Relaxed structures: Cmcm ScGe2(010) on Cmcm InPO4(011)

4 cells of ScGe2(010) on 1 of InPO4(011), with [101] along [100]; the film is strained by −0.9% and −3.9% in the plane and +2.5% along its normal. The learned potential PET-MAD placed the film on the substrate, for up to three pairs of terminations. DFT then relaxed up to 6 Å on each side of the interface, with the rest of the substrate held and the rest of the film rigid, and the same atoms of each slab alone.

The interface (32 Ge, 14 In, 56 O, 14 P and 16 Sc atoms), relaxed in r2SCAN+rVV10:
132
Lattice="5.3292 0 0 0 10.4464 0 0 0 46.08" pbc="T T F"
O 5.328 4.18 6.736
O 1.257 1.244 6.895
O 4.07 1.232 6.891
O 0.009 9.505 6.956
P 0.001 0.572 7.442
In 2.669 2.312 7.952
In 0.004 7.877 8.12
P 0.001 4.443 8.179
O 5.325 5.956 8.608
O 1.295 3.84 8.902
O 4.036 3.837 8.904
O 5.327 0.655 8.974
O 1.402 8.657 9.514
O 3.932 8.653 9.515
O 2.662 6.526 9.569
O 2.663 1.143 9.677
P 2.665 7.945 10.095
In 2.667 4.654 10.472
In 0.001 9.955 10.653
P 2.664 1.433 11.152
O 2.662 2.891 11.554
O 2.664 8.177 11.582
O 1.401 0.749 11.774
O 3.929 0.75 11.772
O 1.279 5.571 12.019
O 4.051 5.573 12.018
O 5.327 3.448 12.164
O 0 8.592 12.234
P 0 4.889 12.632
In 0 1.637 13.179
In 2.665 6.86 13.179
P 0 8.831 13.726
O 0 5.129 14.124
O 0 10.268 14.196
O 1.273 8.14 14.316
O 4.056 8.14 14.316
O 1.392 2.559 14.621
O 3.937 2.559 14.621
O 2.665 0.432 14.741
O 2.665 5.571 14.813
P 2.665 1.868 15.211
In 0 3.839 15.758
In 2.665 9.063 15.758
P 2.665 5.811 16.305
O 2.665 2.108 16.704
O 2.665 7.247 16.776
O 1.392 5.119 16.895
O 3.937 5.119 16.895
O 1.273 9.985 17.201
O 4.056 9.985 17.201
O 0 7.858 17.32
O 0 2.55 17.392
P 0 9.294 17.791
In 2.665 0.819 18.338
In 0 6.042 18.338
P 0 2.79 18.885
O 0 9.528 19.285
O 5.314 4.227 19.359
O 1.284 2.104 19.468
O 4.058 2.085 19.473
O 1.382 6.943 19.776
O 3.933 6.931 19.833
O 2.663 4.8 19.92
O 2.667 10.007 19.981
P 2.644 6.238 20.403
In 2.697 2.98 20.926
In 0.012 8.239 20.919
P 2.679 10.189 21.484
O 2.56 6.454 21.894
O 2.662 1.177 22.006
O 3.968 9.511 22.042
O 1.418 9.462 22.057
O 0.025 1.757 22.221
O 1.275 3.89 22.331
O 4.061 3.838 22.482
O 5.135 7.034 22.623
P 0.044 3.115 22.873
In 0.04 0.073 23.504
In 2.568 5.157 23.593
P 5.008 7.158 24.108
O 0.201 3.031 24.43
O 3.667 7.75 24.638
O 0.06 5.779 24.71
O 0.722 8.114 24.755
Sc 1.4 1.739 25.975
Sc 4.602 4.317 26.019
Sc 1.945 6.923 26.016
Sc 4.522 9.229 26.128
Ge 4.164 1.576 26.828
Ge 1.833 9.572 26.965
Ge 1.904 4.288 27.065
Ge 4.405 6.73 27.353
Ge 0.345 2.915 28.444
Ge 3.094 0.34 28.685
Ge 0.505 8.188 28.654
Ge 3.081 5.511 29.04
Sc 0.42 0.348 29.396
Sc 3.046 2.894 29.415
Sc 0.439 5.507 29.459
Sc 3.116 8.19 29.451
Ge 4.419 1.616 31.623
Ge 1.755 4.228 31.623
Ge 4.419 6.839 31.623
Ge 1.755 9.451 31.623
Ge 1.752 1.619 31.671
Ge 4.417 4.231 31.671
Ge 1.752 6.843 31.671
Ge 4.417 9.454 31.671
Sc 3.085 0.315 33.873
Sc 0.421 2.926 33.873
Sc 3.085 5.538 33.873
Sc 0.421 8.149 33.873
Ge 0.421 0.315 34.64
Ge 3.085 2.927 34.64
Ge 0.421 5.538 34.64
Ge 3.085 8.15 34.64
Ge 1.753 1.621 36.317
Ge 4.418 4.232 36.317
Ge 1.753 6.844 36.317
Ge 4.418 9.456 36.317
Sc 4.417 1.619 37.034
Sc 1.752 4.231 37.034
Sc 4.417 6.843 37.034
Sc 1.752 9.454 37.034
Ge 0.416 0.317 39.333
Ge 3.087 0.314 39.344
Ge 0.422 2.926 39.344
Ge 3.081 2.929 39.333
Ge 0.416 5.541 39.333
Ge 3.087 5.538 39.344
Ge 0.422 8.149 39.344
Ge 3.081 8.152 39.333

The slab of Cmcm InPO4(011) alone (14 In, 56 O and 14 P atoms), relaxed in r2SCAN+rVV10:
84
Lattice="5.3292 0 0 0 10.4464 0 0 0 32" pbc="T T F"
O 5.328 4.18 6.976
O 1.257 1.244 7.136
O 4.07 1.232 7.132
O 0.009 9.505 7.196
P 0.001 0.572 7.683
In 2.669 2.312 8.192
P 0.001 4.443 8.419
In 0.004 7.877 8.36
O 5.325 5.956 8.848
O 1.295 3.84 9.142
O 4.036 3.837 9.144
O 5.327 0.655 9.214
O 2.662 6.526 9.809
O 1.402 8.657 9.754
O 3.932 8.653 9.755
O 2.663 1.143 9.918
P 2.665 7.945 10.335
In 2.667 4.654 10.713
In 0.001 9.955 10.893
P 2.664 1.433 11.393
O 2.662 2.891 11.794
O 2.664 8.177 11.822
O 1.401 0.749 12.014
O 3.929 0.75 12.012
O 1.279 5.571 12.259
O 4.051 5.573 12.258
O 5.327 3.448 12.404
O 0 8.592 12.474
P 0 4.889 12.872
In 0 1.637 13.419
In 2.665 6.86 13.419
P 0 8.831 13.966
O 0 5.129 14.365
O 0 10.268 14.437
O 1.273 8.14 14.556
O 4.056 8.14 14.556
O 1.392 2.559 14.862
O 3.937 2.559 14.862
O 2.665 0.432 14.981
O 2.665 5.571 15.053
P 2.665 1.868 15.452
In 0 3.839 15.999
In 2.665 9.063 15.999
P 2.665 5.811 16.546
O 2.665 2.108 16.944
O 2.665 7.247 17.016
O 1.392 5.119 17.136
O 3.937 5.119 17.136
O 1.273 9.985 17.441
O 4.056 9.985 17.441
O 0 2.55 17.633
O 0 7.858 17.561
P 0 9.294 18.031
In 2.665 0.819 18.578
In 0 6.042 18.578
P 0 2.79 19.125
O 0 9.514 19.532
O 0 4.232 19.589
O 1.277 2.102 19.736
O 4.053 2.102 19.736
O 1.403 6.922 19.982
O 3.927 6.922 19.982
O 2.664 4.777 20.194
O 2.665 9.952 20.175
P 2.665 6.233 20.606
In 0 8.158 21.112
In 2.665 3.018 21.281
P 2.665 10.178 21.664
O 2.664 6.519 22.081
O 2.665 1.15 22.192
O 1.403 9.465 22.246
O 3.927 9.465 22.247
O 1.293 3.831 22.826
O 4.038 3.832 22.824
O 0 6.998 22.774
O 0.001 1.716 23.124
P 0 3.228 23.55
In 0 10.248 23.642
In 2.666 5.351 23.809
P 0.001 7.096 24.309
O 0.002 8.607 24.787
O 1.259 6.428 24.855
O 4.071 6.43 24.855
O 5.329 3.498 24.992

The strained slab of Cmcm ScGe2(010) alone (32 Ge and 16 Sc atoms), relaxed in r2SCAN+rVV10:
48
Lattice="5.3292 0 0 0 10.4464 0 0 0 25.92" pbc="T T F"
Sc 1.758 1.593 6.593
Sc 4.423 4.204 6.592
Sc 1.758 6.816 6.592
Sc 4.423 9.428 6.592
Ge 4.423 1.593 6.958
Ge 1.759 4.204 6.958
Ge 4.423 6.816 6.957
Ge 1.759 9.427 6.958
Ge 3.091 0.287 8.76
Ge 0.426 2.899 8.76
Ge 3.091 5.511 8.759
Ge 0.426 8.122 8.759
Sc 0.426 0.287 9.465
Sc 3.091 2.899 9.465
Sc 0.427 5.51 9.465
Sc 3.091 8.122 9.465
Ge 4.424 1.591 11.64
Ge 1.76 4.203 11.64
Ge 4.424 6.814 11.64
Ge 1.76 9.426 11.64
Ge 1.758 1.594 11.688
Ge 4.422 4.206 11.688
Ge 1.758 6.818 11.688
Ge 4.422 9.429 11.688
Sc 3.09 0.29 13.89
Sc 0.426 2.901 13.89
Sc 3.09 5.513 13.89
Sc 0.426 8.124 13.89
Ge 0.426 0.29 14.657
Ge 3.09 2.902 14.657
Ge 0.426 5.513 14.657
Ge 3.09 8.125 14.657
Ge 1.758 1.596 16.334
Ge 4.423 4.208 16.334
Ge 1.758 6.819 16.334
Ge 4.423 9.431 16.334
Sc 4.422 1.594 17.051
Sc 1.758 4.206 17.051
Sc 4.422 6.818 17.051
Sc 1.758 9.429 17.051
Ge 0.421 0.292 19.35
Ge 3.086 2.904 19.35
Ge 0.421 5.516 19.35
Ge 3.086 8.127 19.35
Ge 3.092 0.289 19.361
Ge 0.427 2.901 19.361
Ge 3.092 5.513 19.361
Ge 0.427 8.124 19.361
